Relaxed crystal structures

TmHg3 (P63/mmc), relaxed in r2SCAN:
{"group": "P6_3/mmc", "cell": {"a": 6.554, "c": 4.88}, "sites": [["Tm", "2c", "1/3", "2/3", 0.25], ["Hg", "6h", 0.8333, 0.6666, 0.25]]}

TmCd3 (Cmcm), relaxed in r2SCAN:
{"group": "Cmcm", "cell": {"a": 6.543, "b": 11.241, "c": 4.891}, "sites": [["Tm", "4c", 0, 0.3363, 0.25], ["Cd", "4c", 0, 0.8358, 0.25], ["Cd", "8g", 0.2409, 0.0825, 0.25]]}

TmCd3 (Cmcm), no spin, relaxed in r2SCAN:
{"group": "Cmcm", "cell": {"a": 7.131, "b": 10.602, "c": 4.791}, "sites": [["Tm", "4c", 0, 0.3692, 0.25], ["Cd", "4c", 0, 0.8226, 0.25], ["Cd", "8g", 0.2138, 0.0962, 0.25]]}

TmZn3 (Pnma), relaxed in r2SCAN:
{"group": "Pnma", "cell": {"a": 6.568, "b": 4.266, "c": 9.908}, "sites": [["Tm", "4c", 0.2774, 0.25, 0.6629], ["Zn", "4c", 0.2202, 0.25, 0.9566], ["Zn", "4c", 0.9205, 0.25, 0.146], ["Zn", "4c", 0.5386, 0.25, 0.1046]]}

TmMg3 (Fm-3m), relaxed in r2SCAN:
{"group": "Fm-3m", "cell": {"a": 7.245}, "sites": [["Tm", "4a", 0, 0, 0], ["Mg", "4b", 0.5, 0.5, 0.5], ["Mg", "8c", 0.25, 0.25, 0.25]]}

TmMg3 (P63/mmc), no spin, relaxed in r2SCAN:
{"group": "P6_3/mmc", "cell": {"a": 6.598, "c": 5.149}, "sites": [["Tm", "2c", "1/3", "2/3", 0.25], ["Mg", "6h", 0.8371, 0.6742, 0.25]]}

TmMg3 (P63/mmc), relaxed in r2SCAN:
{"group": "P6_3/mmc", "cell": {"a": 6.597, "c": 5.149}, "sites": [["Tm", "2c", "1/3", "2/3", 0.25], ["Mg", "6h", 0.8371, 0.6742, 0.25]]}

Ca3Tm (P63/mmc), relaxed in PBE:
{"group": "P6_3/mmc", "cell": {"a": 7.547, "c": 6.215}, "sites": [["Tm", "2c", "1/3", "2/3", 0.25], ["Ca", "6h", 0.8292, 0.6584, 0.25]]}

Li3Tm (Fm-3m), relaxed in PBE:
{"group": "Fm-3m", "cell": {"a": 7.134}, "sites": [["Tm", "4a", 0, 0, 0], ["Li", "4b", 0.5, 0.5, 0.5], ["Li", "8c", 0.25, 0.25, 0.25]]}

TmMg3 (Pm-3m), relaxed in r2SCAN:
{"group": "Pm-3m", "cell": {"a": 4.612}, "sites": [["Tm", "1a", 0, 0, 0], ["Mg", "3c", 0, 0.5, 0.5]]}

TmAu3 (Pmmn), relaxed in r2SCAN:
{"group": "Pmmn", "origin": 1, "cell": {"a": 6.091, "b": 4.959, "c": 5.079}, "sites": [["Tm", "2a", 0, 0, 0.656], ["Au", "2b", 0, 0.5, 0.3347], ["Au", "4f", 0.2551, 0, 0.1625]]}

TmMg3 (P63/mmc), no spin, relaxed in r2SCAN:
{"group": "P6_3/mmc", "cell": {"a": 6.546, "c": 10.554}, "sites": [["Tm", "2a", 0, 0, 0], ["Tm", "2c", "1/3", "2/3", 0.25], ["Mg", "6g", 0.5, 0, 0], ["Mg", "6h", 0.83, 0.66, 0.25]]}

TmMg3 (P63/mmc), relaxed in r2SCAN:
{"group": "P6_3/mmc", "cell": {"a": 6.546, "c": 10.555}, "sites": [["Tm", "2a", 0, 0, 0], ["Tm", "2c", "1/3", "2/3", 0.25], ["Mg", "6g", 0.5, 0, 0], ["Mg", "6h", 0.83, 0.66, 0.25]]}
